Relaxed point defects in GaSe (R3m)

Each is one defect in a periodic cell, named by the atoms that it adds and removes. Nearby atoms may have rearranged, and its site needn't be the most stable one. Unless it was free, the lattice is the bulk crystal's, which may come from another functional.

One Ga vacancy (Ga23Se24, charge -1), loosely relaxed in r2SCAN+rVV10:
47
Lattice="-7.5107 2.1682 -8.0316 -1.8777 -7.5885 -8.0316 -9.3884 1.0841 8.0316" pbc="T T T"
Ga -9.37 -5.434 -14.807
Se -13.233 -3.223 -10.469
Se -9.386 -3.235 -10.356
Se -7.562 -6.199 -9.803
Se -5.912 -3.374 -9.82
Ga -11.285 -4.285 -9.382
Ga -9.469 -1.067 -9.378
Ga -15.04 -4.332 -9.248
Ga -7.307 -4.471 -7.718
Ga -11.28 -4.371 -6.963
Ga -9.371 -1.061 -6.952
Ga -14.994 -4.345 -6.805
Ga -13.112 -1.095 -6.826
Ga -5.615 -1.069 -6.769
Ga -3.678 -4.374 -6.733
Se -9.134 -3.405 -6.225
Se -7.452 -6.408 -5.889
Se -5.727 -3.355 -5.9
Se -13.082 -3.263 -5.675
Se -3.712 -6.545 -5.565
Se -16.862 -3.267 -5.62
Se -11.219 -0.097 -5.615
Se -7.531 -0.027 -5.641
Se -7.546 -2.13 -2.365
Se -3.864 -2.085 -2.45
Se -16.893 1.119 -2.379
Se -13.162 1.071 -2.365
Se -9.408 1.059 -2.385
Se -13.184 -5.397 -2.342
Se -9.426 -5.394 -2.339
Se -11.31 -2.167 -2.335
Ga -9.407 -3.227 -1.173
Ga -5.659 -3.242 -1.242
Ga -11.27 0.015 -1.189
Ga -13.149 -3.262 -1.118
Ga -15.047 0.041 -1.147
Ga -7.572 -0.006 -1.126
Ga -3.768 -0.009 -1.145
Ga -9.373 -3.253 1.272
Ga -3.678 -0.089 1.274
Ga -11.243 0 1.258
Ga -7.512 -0.049 1.288
Se -7.465 -2.223 2.444
Se -13.123 1.091 2.425
Se -9.373 1.123 2.393
Se -11.227 -2.15 2.46
Ga -9.428 1.093 6.844

One Ga vacancy (Ga23Se24, charge -3), relaxed in r2SCAN+rVV10:
47
Lattice="-7.5107 2.1682 -8.0316 -1.8777 -7.5885 -8.0316 -9.3884 1.0841 8.0316" pbc="T T T"
Se -9.391 -3.266 -10.415
Se -13.123 -3.242 -10.401
Ga -11.257 -4.332 -9.253
Ga -7.498 -4.329 -9.265
Ga -9.32 -1.07 -9.256
Ga -15.056 -4.286 -9.243
Ga -1.896 -7.572 -8.03
Ga -3.777 -4.399 -6.817
Ga -15.051 -4.295 -6.811
Ga -11.26 -4.335 -6.821
Ga -7.489 -4.33 -6.82
Ga -13.112 -1.071 -6.818
Ga -9.315 -1.064 -6.823
Ga -5.688 -1.077 -6.819
Se -7.525 -6.502 -5.674
Se -3.734 -6.513 -5.713
Se -16.926 -3.278 -5.743
Se -9.381 -3.266 -5.674
Se -5.629 -3.253 -5.655
Se -13.115 -3.24 -5.661
Se -11.238 0.02 -5.69
Se -7.5 0.049 -5.745
Se -15.026 -2.17 -2.396
Se -7.497 -2.154 -2.375
Se -3.741 -2.155 -2.353
Se -9.41 1.074 -2.361
Se -5.658 1.09 -2.377
Se -13.133 -5.419 -2.342
Se -9.409 -5.431 -2.301
Se -11.267 -2.181 -2.342
Se -16.893 1.118 -2.302
Se -13.158 1.097 -2.345
Ga -13.178 -3.313 -1.221
Ga -9.362 -3.309 -1.215
Ga -5.614 -3.24 -1.219
Ga -15.085 -0.004 -1.219
Ga -11.298 -0.016 -1.209
Ga -7.509 -0.001 -1.219
Ga -3.706 0.056 -1.231
Ga -9.372 -3.312 1.218
Ga -11.291 -0.019 1.217
Ga -7.514 0 1.212
Ga -3.701 0.056 1.205
Se -11.267 -2.184 2.352
Se -7.488 -2.16 2.362
Se -13.15 1.087 2.352
Se -9.401 1.078 2.363

One Ga vacancy (Ga23Se24, charge -2, atomic moments summing to 0.7 μB), relaxed in r2SCAN+rVV10:
47
Lattice="-7.5107 2.1682 -8.0316 -1.8777 -7.5885 -8.0316 -9.3884 1.0841 8.0316" pbc="T T T"
Ga -9.406 -5.434 -14.815
Se -13.162 -3.245 -10.411
Se -9.284 -3.306 -10.148
Ga -15.011 -4.331 -9.227
Ga -11.257 -4.31 -9.24
Ga -9.43 -1.097 -9.236
Ga -7.505 -4.348 -7.862
Ga -15.013 -4.342 -6.786
Ga -11.273 -4.311 -6.814
Ga -3.746 -4.339 -6.793
Ga -13.128 -1.081 -6.794
Ga -9.417 -1.086 -6.806
Ga -5.623 -1.09 -6.796
Se -7.507 -6.394 -5.894
Se -9.285 -3.31 -5.881
Se -5.736 -3.318 -5.88
Se -3.757 -6.517 -5.623
Se -16.901 -3.26 -5.635
Se -13.155 -3.24 -5.619
Se -11.276 -0.009 -5.595
Se -7.516 -0.007 -5.631
Se -13.155 -5.413 -2.352
Se -11.244 -2.163 -2.362
Se -7.519 -2.183 -2.38
Se -3.783 -2.183 -2.412
Se -13.133 1.104 -2.367
Se -9.407 -5.43 -2.338
Se -16.899 1.084 -2.331
Se -9.387 1.082 -2.348
Se -15.134 -2.233 -2.087
Se -5.63 1.212 -2.093
Ga -9.379 -3.253 -1.193
Ga -13.144 -3.232 -1.189
Ga -5.632 -3.25 -1.216
Ga -14.998 -0.016 -1.189
Ga -11.257 0.006 -1.2
Ga -7.483 -0.015 -1.203
Ga -3.781 -0.03 -1.207
Ga -9.386 -3.252 1.25
Ga -11.25 0.002 1.246
Ga -7.501 -0.025 1.224
Ga -3.759 -0.033 1.223
Se -11.254 -2.166 2.419
Se -7.5 -2.193 2.412
Se -13.13 1.083 2.411
Se -9.376 1.094 2.384
Ga -9.422 1.077 6.846

One Se vacancy (Ga24Se23, charge -2), loosely relaxed in r2SCAN+rVV10:
47
Lattice="-7.5107 2.1682 -8.0316 -1.8777 -7.5885 -8.0316 -9.3884 1.0841 8.0316" pbc="T T T"
Ga -9.288 -4.986 -14.827
Se -9.384 -3.259 -10.411
Se -13.122 -3.246 -10.436
Ga -11.272 -4.343 -9.26
Ga -9.377 -1.061 -9.285
Ga -15.012 -4.381 -9.236
Ga -7.507 -4.341 -9.239
Ga -5.633 -0.938 -6.852
Ga -11.219 -4.316 -6.833
Ga -7.485 -4.309 -6.807
Ga -3.755 -4.26 -6.776
Ga -15.108 -3.963 -6.79
Ga -13.137 -1.065 -6.78
Ga -9.321 -0.961 -6.846
Se -7.549 -6.506 -5.679
Se -3.866 -6.433 -5.656
Se -13.031 -3.234 -5.654
Se -9.338 -3.173 -5.698
Se -5.647 -3.122 -5.681
Se -11.233 0.052 -5.682
Se -7.469 0.227 -5.736
Se -9.392 -5.516 -2.484
Se -13.185 -5.382 -2.426
Se -15.037 -2.172 -2.389
Se -3.769 -2.16 -2.402
Se -13.121 1.027 -2.428
Se -16.915 1.073 -2.445
Se -5.684 1.074 -2.363
Se -11.214 -2.236 -2.255
Se -7.565 -2.23 -2.277
Se -9.407 1.052 -2.338
Ga -15.033 0.023 -1.259
Ga -13.169 -3.259 -1.181
Ga -5.619 -3.269 -1.189
Ga -11.296 -0.037 -1.166
Ga -7.539 -0.047 -1.16
Ga -3.753 0.013 -1.249
Ga -9.384 -3.485 -1.053
Ga -3.776 0.045 1.183
Ga -9.354 -4.277 1.292
Ga -7.559 -0.119 1.272
Ga -11.309 -0.015 1.266
Se -7.585 -2.312 2.338
Se -11.195 -2.242 2.316
Se -13.18 1.268 2.318
Se -9.398 1.096 2.358
Ga -9.422 1.08 6.825

One Se vacancy (Ga24Se23, charge -4), loosely relaxed in r2SCAN+rVV10:
47
Lattice="-7.5107 2.1682 -8.0316 -1.8777 -7.5885 -8.0316 -9.3884 1.0841 8.0316" pbc="T T T"
Ga -9.433 -5.501 -14.904
Se -13.128 -3.211 -10.312
Se -9.395 -3.18 -10.287
Ga -11.304 -4.269 -9.157
Ga -7.501 -4.259 -9.185
Ga -15.386 -4.012 -9.227
Ga -9.324 -0.964 -9.165
Ga -3.737 -4.351 -6.863
Ga -14.965 -4.415 -6.819
Ga -7.504 -4.334 -6.756
Ga -13.12 -1.092 -6.781
Ga -5.628 -1.055 -6.754
Ga -11.292 -4.321 -6.72
Ga -9.348 -1.041 -6.731
Se -7.543 -6.508 -5.598
Se -3.771 -6.46 -5.587
Se -16.903 -3.346 -5.644
Se -5.601 -3.258 -5.644
Se -9.372 -3.243 -5.587
Se -11.255 0.047 -5.597
Se -13.112 -3.222 -5.529
Se -7.492 -0.052 -5.509
Se -11.332 -2.045 -2.368
Se -13.163 -5.386 -2.337
Se -15.062 -2.077 -2.318
Se -7.484 -2.118 -2.253
Se -3.712 -2.114 -2.291
Se -16.886 1.151 -2.328
Se -9.414 1.153 -2.277
Se -5.631 1.175 -2.299
Se -13.221 1.27 -2.336
Ga -9.402 -4.344 -2.149
Ga -10.896 -6.252 -1.285
Ga -13.113 -3.198 -1.267
Ga -5.633 -3.21 -1.181
Ga -7.501 0.011 -1.194
Ga -15.012 0.107 -1.179
Ga -11.39 0.067 -1.227
Ga -3.717 0.082 -1.169
Ga -9.392 -3.707 0.543
Ga -11.297 -0.034 1.201
Ga -7.53 -0.022 1.221
Ga -3.734 0.045 1.272
Se -11.118 -2.286 2.118
Se -7.645 -2.274 2.14
Se -9.402 1.063 2.411
Se -13.122 0.987 2.496

One Se vacancy (Ga24Se23, charge -3, atomic moments summing to 0.6 μB), loosely relaxed in r2SCAN+rVV10:
47
Lattice="-7.5107 2.1682 -8.0316 -1.8777 -7.5885 -8.0316 -9.3884 1.0841 8.0316" pbc="T T T"
Ga -9.422 -5.451 -14.904
Se -13.062 -3.223 -10.371
Se -9.373 -3.186 -10.336
Ga -11.256 -4.309 -9.195
Ga -7.495 -4.281 -9.222
Ga -15.178 -3.998 -9.244
Ga -9.336 -0.987 -9.189
Ga -3.752 -4.346 -6.865
Ga -14.963 -4.4 -6.818
Ga -11.279 -4.333 -6.76
Ga -7.5 -4.329 -6.789
Ga -13.126 -1.106 -6.816
Ga -9.37 -1.066 -6.751
Ga -5.635 -1.052 -6.774
Se -5.609 -3.249 -5.654
Se -7.551 -6.505 -5.636
Se -3.774 -6.463 -5.604
Se -16.89 -3.353 -5.613
Se -9.375 -3.264 -5.61
Se -13.105 -3.231 -5.567
Se -11.27 0.026 -5.618
Se -7.513 -0.024 -5.572
Se -13.237 -5.349 -2.364
Se -7.538 -2.208 -2.298
Se -11.268 -2.123 -2.349
Se -3.72 -2.125 -2.322
Se -15.061 -2.047 -2.341
Se -9.407 1.121 -2.332
Se -5.652 1.128 -2.317
Se -16.893 1.229 -2.304
Se -13.21 1.289 -2.343
Ga -9.365 -4.345 -1.597
Ga -11.093 -6.166 -1.296
Ga -13.131 -3.163 -1.269
Ga -11.361 0.036 -1.263
Ga -5.639 -3.22 -1.221
Ga -7.533 -0.057 -1.229
Ga -15.017 0.137 -1.188
Ga -3.753 0.051 -1.175
Ga -9.38 -3.559 0.832
Ga -11.286 -0.028 1.174
Ga -7.531 -0.04 1.194
Ga -3.744 0.03 1.262
Se -11.16 -2.26 2.189
Se -7.601 -2.263 2.218
Se -9.394 1.06 2.379
Se -13.117 1.002 2.453

One interstitial Ga atom (Ga25Se24, charge +3), relaxed in r2SCAN+rVV10:
49
Lattice="-7.5107 2.1682 -8.0316 -1.8777 -7.5885 -8.0316 -9.3884 1.0841 8.0316" pbc="T T T"
Ga -9.404 -5.438 -14.846
Se -13.145 -3.253 -10.4
Se -9.393 -3.251 -10.408
Ga -15.019 -4.379 -9.274
Ga -7.498 -4.335 -9.286
Ga -11.262 -4.349 -9.231
Ga -9.21 -1.174 -9.168
Ga -3.743 -4.46 -6.988
Ga -5.719 -1.025 -6.985
Ga -7.677 -4.442 -6.819
Ga -11.272 -4.341 -6.794
Ga -14.983 -4.186 -6.81
Ga -13.146 -1.089 -6.705
Ga -9.351 -1.106 -6.739
Se -5.571 -3.229 -5.812
Se -11.237 0.016 -5.656
Se -7.528 -6.514 -5.586
Se -3.723 -6.471 -5.614
Se -16.902 -3.262 -5.635
Se -13.121 -3.267 -5.568
Se -9.397 -3.273 -5.59
Se -7.464 -0.008 -5.62
Ga -3.783 -2.188 -4.412
Se -13.142 -5.461 -2.46
Se -11.246 -2.169 -2.453
Se -13.133 1.104 -2.453
Se -15.045 -2.189 -2.442
Se -7.517 -2.171 -2.367
Se -16.928 1.093 -2.448
Se -9.342 1.108 -2.423
Se -5.634 1.078 -2.383
Se -9.398 -5.426 -2.326
Se -3.774 -2.172 -2.017
Ga -13.132 -3.274 -1.374
Ga -15.016 0.003 -1.369
Ga -11.236 0.014 -1.354
Ga -9.424 -3.233 -1.24
Ga -7.512 0 -1.2
Ga -5.819 -3.361 -1.096
Ga -3.735 0.215 -1.133
Ga -11.169 0.055 1.061
Ga -9.248 -3.303 1.22
Ga -7.511 -0.01 1.236
Ga -3.744 0.045 1.292
Se -11.343 -2.128 2.259
Se -13.143 0.999 2.266
Se -9.4 1.073 2.389
Se -7.515 -2.149 2.456
Ga -9.415 1.062 6.812

One interstitial Ga atom (Ga25Se24, charge -1), loosely relaxed in r2SCAN+rVV10:
49
Lattice="-7.5107 2.1682 -8.0316 -1.8777 -7.5885 -8.0316 -9.3884 1.0841 8.0316" pbc="T T T"
Ga -9.428 -5.414 -14.864
Se -13.174 -3.316 -10.383
Se -9.447 -3.256 -10.399
Ga -7.553 -4.341 -9.266
Ga -9.468 -1.08 -9.263
Ga -15.073 -4.382 -9.229
Ga -11.286 -4.4 -9.23
Ga -5.65 -1.101 -6.903
Ga -7.553 -4.362 -6.829
Ga -15.088 -4.321 -6.791
Ga -11.291 -4.324 -6.802
Ga -3.805 -4.299 -6.828
Ga -13.168 -1.099 -6.816
Ga -9.415 -1.056 -6.828
Se -7.516 -6.511 -5.672
Se -3.788 -6.519 -5.663
Se -16.961 -3.239 -5.654
Se -9.41 -3.224 -5.672
Se -5.698 -3.242 -5.683
Se -11.298 0.004 -5.667
Se -7.554 0.015 -5.672
Se -13.18 -3.255 -5.642
Se -5.529 1.132 -2.477
Se -13.16 -5.424 -2.442
Se -9.407 -5.449 -2.412
Se -7.506 -2.208 -2.39
Se -3.84 -2.188 -2.387
Se -15.112 -2.146 -2.402
Se -9.332 1.059 -2.353
Se -11.303 -2.122 -2.284
Se -13.247 1.079 -2.346
Ga -7.344 0.032 -1.302
Ga -15.258 0.098 -1.317
Ga -13.237 -3.274 -1.218
Ga -9.396 -3.3 -1.208
Ga -5.674 -3.311 -1.214
Ga -3.745 -0.002 -1.245
Ga -12.708 -0.619 -0.511
Ga -9.909 -0.599 -0.521
Ga -7.552 -0.041 1.136
Ga -9.434 -3.207 1.212
Ga -3.773 0.006 1.198
Ga -11.302 0.055 1.456
Se -7.525 -2.173 2.362
Se -9.308 1.138 2.45
Se -11.319 -2.228 2.461
Se -13.268 1.141 2.471
Se -9.595 -1.014 5.535
Ga -9.424 1.1 6.784

One interstitial Ga atom (Ga25Se24, charge -3), loosely relaxed in r2SCAN+rVV10:
49
Lattice="-7.5107 2.1682 -8.0316 -1.8777 -7.5885 -8.0316 -9.3884 1.0841 8.0316" pbc="T T T"
Ga -9.411 -5.416 -14.834
Se -9.469 -3.202 -10.458
Se -13.182 -3.333 -10.374
Ga -7.554 -4.311 -9.322
Ga -9.452 -1.055 -9.291
Ga -15.067 -4.427 -9.221
Ga -11.249 -4.36 -9.235
Ga -4.908 -4.994 -8.657
Ga -7.432 -4.374 -6.903
Ga -13.11 -1.079 -6.853
Ga -5.571 -1.112 -6.869
Ga -15.064 -4.297 -6.793
Ga -11.231 -4.3 -6.806
Ga -9.399 -1.04 -6.847
Ga -3.623 -4.22 -6.747
Se -7.528 -6.502 -5.735
Se -16.936 -3.207 -5.658
Se -13.14 -3.226 -5.665
Se -9.363 -3.192 -5.695
Se -11.275 0.041 -5.712
Se -7.533 0.004 -5.673
Se -3.764 -6.546 -5.626
Se -5.674 -3.23 -5.622
Se -3.835 -2.246 -2.477
Se -5.528 1.143 -2.545
Se -9.396 -5.459 -2.374
Se -13.139 -5.367 -2.385
Se -7.515 -2.217 -2.364
Se -15.057 -2.058 -2.358
Se -9.291 1.127 -2.391
Se -11.21 -2.029 -2.286
Se -13.214 1.048 -2.303
Ga -7.336 0.049 -1.33
Ga -3.745 -0.048 -1.322
Ga -15.214 0.167 -1.255
Ga -9.46 -3.29 -1.2
Ga -5.655 -3.312 -1.248
Ga -12.817 -1.127 -0.555
Ga -9.952 -0.552 -0.632
Ga -7.626 -0.029 1.072
Ga -3.751 0.112 1.113
Ga -9.427 -3.144 1.214
Ga -11.34 0.077 1.297
Se -7.471 -2.149 2.312
Se -9.302 1.173 2.425
Se -13.225 1.177 2.472
Se -11.184 -2.108 2.575
Se -9.555 -0.974 5.566
Ga -9.445 1.143 6.822

One interstitial Ga atom (Ga25Se24, charge +2, atomic moments summing to 0.7 μB), relaxed in r2SCAN+rVV10:
49
Lattice="-7.5107 2.1682 -8.0316 -1.8777 -7.5885 -8.0316 -9.3884 1.0841 8.0316" pbc="T T T"
Ga -9.393 -5.43 -14.846
Se -13.137 -3.23 -10.425
Se -9.404 -3.233 -10.431
Ga -15.023 -4.346 -9.305
Ga -7.533 -4.347 -9.3
Ga -11.267 -4.33 -9.244
Ga -9.204 -1.182 -9.135
Ga -3.738 -4.432 -6.956
Ga -5.698 -1.04 -6.954
Ga -7.652 -4.427 -6.853
Ga -15 -4.22 -6.858
Ga -11.283 -4.327 -6.806
Ga -13.173 -1.1 -6.701
Ga -9.334 -1.113 -6.72
Se -5.635 -3.269 -5.837
Se -16.89 -3.258 -5.66
Se -11.243 0.014 -5.673
Se -7.546 -6.508 -5.597
Se -3.712 -6.469 -5.609
Se -13.147 -3.279 -5.59
Se -9.399 -3.286 -5.601
Se -7.456 0.004 -5.614
Ga -3.775 -2.2 -4.342
Se -13.149 -5.458 -2.437
Se -9.411 -5.437 -2.392
Se -15.044 -2.186 -2.417
Se -11.245 -2.169 -2.447
Se -7.492 -2.169 -2.402
Se -16.935 1.092 -2.433
Se -13.134 1.1 -2.448
Se -9.345 1.111 -2.412
Se -5.626 1.065 -2.395
Se -3.76 -2.158 -1.86
Ga -13.125 -3.27 -1.342
Ga -9.387 -3.258 -1.277
Ga -15.02 0.011 -1.341
Ga -11.24 0.011 -1.335
Ga -7.505 -0.01 -1.211
Ga -5.82 -3.357 -1.083
Ga -3.74 0.227 -1.097
Ga -11.19 0.028 1.079
Ga -9.261 -3.307 1.167
Ga -7.512 -0.021 1.228
Ga -3.746 0.065 1.314
Se -11.272 -2.168 2.24
Se -13.134 1.056 2.24
Se -7.531 -2.159 2.446
Se -9.402 1.078 2.361
Ga -9.404 1.07 6.81

One interstitial Ga atom (Ga25Se24, charge -2, atomic moments summing to 0.6 μB), loosely relaxed in r2SCAN+rVV10:
49
Lattice="-7.5107 2.1682 -8.0316 -1.8777 -7.5885 -8.0316 -9.3884 1.0841 8.0316" pbc="T T T"
Ga -9.42 -5.37 -14.835
Se -13.185 -3.321 -10.388
Se -9.47 -3.203 -10.436
Ga -7.566 -4.317 -9.314
Ga -9.439 -1.056 -9.268
Ga -15.049 -4.437 -9.223
Ga -11.27 -4.361 -9.245
Ga -4.806 -4.945 -8.777
Ga -7.487 -4.344 -6.878
Ga -15.053 -4.313 -6.794
Ga -11.266 -4.302 -6.812
Ga -13.115 -1.071 -6.846
Ga -5.657 -1.055 -6.815
Ga -9.42 -1.038 -6.828
Ga -3.737 -4.167 -6.733
Se -7.516 -6.486 -5.715
Se -13.153 -3.222 -5.654
Se -9.394 -3.203 -5.683
Se -11.281 0.053 -5.689
Se -7.568 0.053 -5.651
Se -3.779 -6.485 -5.642
Se -16.92 -3.221 -5.645
Se -5.72 -3.194 -5.602
Se -3.812 -2.231 -2.455
Se -5.543 1.138 -2.535
Se -9.378 -5.468 -2.376
Se -13.135 -5.401 -2.432
Se -7.491 -2.2 -2.376
Se -15.087 -2.077 -2.38
Se -9.301 1.137 -2.427
Se -17.022 1.174 -2.414
Se -11.197 -2.096 -2.31
Se -13.195 1.007 -2.284
Ga -3.748 -0.036 -1.319
Ga -7.362 0.057 -1.328
Ga -9.407 -3.295 -1.203
Ga -5.643 -3.306 -1.243
Ga -15.183 0.113 -1.223
Ga -9.954 -0.56 -0.694
Ga -12.727 -1.117 -0.582
Ga -7.573 0.002 1.1
Ga -3.75 0.096 1.125
Ga -9.391 -3.187 1.216
Ga -11.318 0.007 1.307
Se -7.473 -2.135 2.321
Se -9.334 1.151 2.403
Se -11.2 -2.165 2.532
Se -13.209 1.144 2.451
Ga -9.43 1.149 6.819

One interstitial Ga atom (Ga25Se24, charge -4, atomic moments summing to 0.5 μB), loosely relaxed in r2SCAN+rVV10:
49
Lattice="-7.5107 2.1682 -8.0316 -1.8777 -7.5885 -8.0316 -9.3884 1.0841 8.0316" pbc="T T T"
Ga -9.386 -5.418 -14.84
Se -13.196 -3.359 -10.376
Se -9.495 -3.209 -10.447
Ga -7.574 -4.315 -9.319
Ga -9.449 -1.046 -9.318
Ga -15.075 -4.459 -9.209
Ga -11.275 -4.372 -9.222
Ga -4.904 -4.98 -8.654
Ga -7.425 -4.355 -6.901
Ga -5.531 -1.151 -6.868
Ga -13.092 -1.05 -6.87
Ga -9.373 -1.018 -6.869
Ga -15.065 -4.297 -6.783
Ga -11.224 -4.304 -6.797
Ga -3.506 -4.228 -6.79
Se -7.518 -6.49 -5.735
Se -16.932 -3.179 -5.666
Se -13.129 -3.207 -5.673
Se -9.363 -3.166 -5.7
Se -7.508 -0.011 -5.676
Se -11.253 0.075 -5.748
Se -3.732 -6.555 -5.617
Se -5.631 -3.279 -5.63
Se -3.851 -2.294 -2.533
Se -5.536 1.124 -2.532
Se -9.394 -5.48 -2.377
Se -13.155 -5.362 -2.381
Se -15.111 -2.061 -2.373
Se -9.304 1.118 -2.372
Se -7.548 -2.248 -2.337
Se -11.219 -2.01 -2.327
Se -13.241 1.013 -2.285
Ga -5.662 -3.327 -1.262
Ga -3.754 -0.101 -1.347
Ga -7.347 0.025 -1.325
Ga -9.561 -3.335 -1.181
Ga -15.282 0.163 -1.245
Ga -9.966 -0.583 -0.602
Ga -12.792 -1.12 -0.521
Ga -7.605 -0.013 1.087
Ga -3.731 0.177 1.079
Ga -9.463 -3.082 1.219
Ga -11.335 0.127 1.32
Se -7.45 -2.138 2.311
Se -13.229 1.203 2.511
Se -9.259 1.192 2.46
Se -11.155 -2.048 2.657
Se -9.593 -0.964 5.492
Ga -9.445 1.127 6.817

One interstitial Se atom (Ga24Se25, charge +2), relaxed in r2SCAN+rVV10:
49
Lattice="-7.5107 2.1682 -8.0316 -1.8777 -7.5885 -8.0316 -9.3884 1.0841 8.0316" pbc="T T T"
Ga -9.342 -5.372 -14.925
Se -13.117 -3.255 -10.351
Se -9.389 -3.255 -10.376
Ga -7.451 -4.317 -9.278
Ga -11.247 -4.376 -9.222
Ga -15.029 -4.287 -9.238
Ga -9.433 -1.109 -9.228
Ga -11.248 -4.378 -6.801
Ga -15.032 -4.308 -6.817
Ga -7.453 -4.324 -6.778
Ga -13.102 -1.062 -6.815
Ga -9.451 -1.122 -6.82
Ga -5.523 -1.272 -6.161
Ga -3.828 -4.169 -6.058
Se -7.508 0.004 -5.775
Se -3.744 -6.524 -5.703
Se -16.925 -3.259 -5.676
Se -9.379 -3.265 -5.669
Se -13.128 -3.247 -5.683
Se -7.511 -6.502 -5.646
Se -11.247 0.03 -5.621
Se -5.874 -3.375 -5.044
Se -15.271 -2.258 -2.981
Se -11.107 -2.08 -2.581
Se -13.16 -5.419 -2.372
Se -9.354 -5.385 -2.439
Se -3.744 -2.142 -2.385
Se -9.338 1.118 -2.444
Se -5.639 1.088 -2.378
Se -13 1.153 -2.435
Se -7.514 -2.125 -2.293
Se -16.892 1.098 -2.284
Ga -13.21 -3.064 -2.015
Ga -14.901 -0.156 -1.887
Ga -9.401 -3.256 -1.219
Ga -5.612 -3.234 -1.199
Ga -11.157 -0.002 -1.223
Ga -3.799 0.006 -1.203
Ga -7.527 0.063 -1.189
Se -13.717 -1.621 -0.001
Ga -9.413 -3.259 1.216
Ga -11.169 -0.009 1.229
Ga -3.799 -0.002 1.213
Ga -7.534 0.055 1.228
Se -7.503 -2.15 2.308
Se -13.008 1.129 2.446
Se -9.354 1.108 2.471
Se -11.123 -2.098 2.574
Ga -9.317 1.167 6.779

One interstitial Se atom (Ga24Se25, charge -2), relaxed in r2SCAN+rVV10:
49
Lattice="-7.5107 2.1682 -8.0316 -1.8777 -7.5885 -8.0316 -9.3884 1.0841 8.0316" pbc="T T T"
Ga -9.327 -5.397 -14.968
Se -13.177 -3.386 -10.699
Se -9.401 -3.185 -10.433
Ga -15.006 -4.405 -9.467
Ga -11.349 -4.241 -9.377
Ga -9.467 -0.93 -9.383
Ga -7.559 -4.353 -9.313
Ga -14.95 -4.255 -7.043
Ga -11.269 -4.269 -6.954
Ga -7.46 -4.309 -6.902
Ga -3.681 -4.279 -6.874
Ga -5.522 -1.071 -6.9
Ga -9.367 -0.968 -6.922
Ga -12.957 -0.97 -6.204
Se -7.447 -6.523 -5.822
Se -16.819 -3.225 -5.838
Se -9.373 -3.2 -5.816
Se -7.398 0.032 -5.776
Se -3.631 -6.439 -5.728
Se -5.587 -3.228 -5.711
Se -13.127 -3.337 -5.629
Se -10.958 0.183 -5.375
Se -3.273 -1.885 -2.928
Se -7.67 -2.159 -2.675
Se -9.416 -5.435 -2.519
Se -11.392 -2.078 -2.524
Se -13.133 0.985 -2.543
Se -13.064 -5.302 -2.435
Se -15.069 -2.205 -2.427
Se -5.587 1.038 -2.37
Se -16.776 1.079 -2.403
Se -9.291 1.118 -2.374
Ga -9.493 -3.19 -1.456
Ga -3.62 -0.112 -1.361
Ga -13.147 -3.197 -1.262
Ga -7.457 -0.169 -1.321
Ga -14.951 -0.033 -1.286
Ga -11.222 0.047 -1.327
Ga -6.836 -3.939 -0.919
Se -4.885 -2.733 -0.371
Ga -9.218 -3.278 0.962
Ga -7.443 -0.076 1.1
Ga -11.217 0.019 1.109
Ga -3.612 -0.023 1.116
Se -11.146 -2.154 2.227
Se -9.311 1.121 2.203
Se -13.062 1.14 2.258
Se -7.57 -2.133 2.458
Ga -9.376 1.092 6.708

One interstitial Se atom (Ga24Se25, charge -4), loosely relaxed in r2SCAN+rVV10:
49
Lattice="-7.5107 2.1682 -8.0316 -1.8777 -7.5885 -8.0316 -9.3884 1.0841 8.0316" pbc="T T T"
Ga -9.431 -5.429 -14.923
Se -11.222 -4.494 -13.471
Se -9.647 -3.14 -10.56
Se -13.227 -3.242 -10.367
Ga -7.645 -4.325 -9.614
Ga -15.058 -4.389 -9.2
Ga -11.321 -4.297 -9.249
Ga -9.365 -1.093 -9.205
Se -4.773 -4.222 -8.085
Ga -7.698 -3.918 -7.219
Ga -6.272 -1.921 -6.938
Ga -15.03 -4.39 -6.788
Ga -11.347 -4.262 -6.828
Ga -13.185 -1.012 -6.826
Ga -9.471 -1.025 -6.77
Ga -3.939 -4.26 -5.908
Se -7.467 -6.112 -5.842
Se -16.946 -3.239 -5.743
Se -13.204 -3.17 -5.662
Se -7.528 -0.042 -5.726
Se -11.362 0.178 -5.732
Se -9.541 -3.202 -5.646
Se -5.536 -2.967 -4.814
Se -15.348 -2.066 -2.849
Se -13.061 -5.489 -2.585
Se -5.623 0.986 -2.563
Se -11.2 -2.108 -2.51
Se -9.38 -5.457 -2.356
Se -16.889 1.006 -2.389
Se -7.514 -2.145 -2.323
Se -13.178 1.033 -2.319
Se -9.401 1.102 -2.326
Se -3.695 -2.064 -2.229
Ga -3.655 0.207 -1.257
Ga -9.461 -3.255 -1.218
Ga -5.62 -3.194 -1.214
Ga -15.063 -0.274 -1.215
Ga -11.274 -0.082 -1.212
Ga -7.459 0.047 -1.244
Ga -12.039 -3.935 -0.767
Ga -9.416 -3.203 1.189
Ga -11.343 0.021 1.219
Ga -7.417 0.178 1.172
Ga -3.733 0.265 1.171
Se -7.483 -2.009 2.337
Se -13.161 1.092 2.31
Se -9.376 1.14 2.298
Se -11.15 -2.093 2.484
Ga -9.446 0.984 6.735
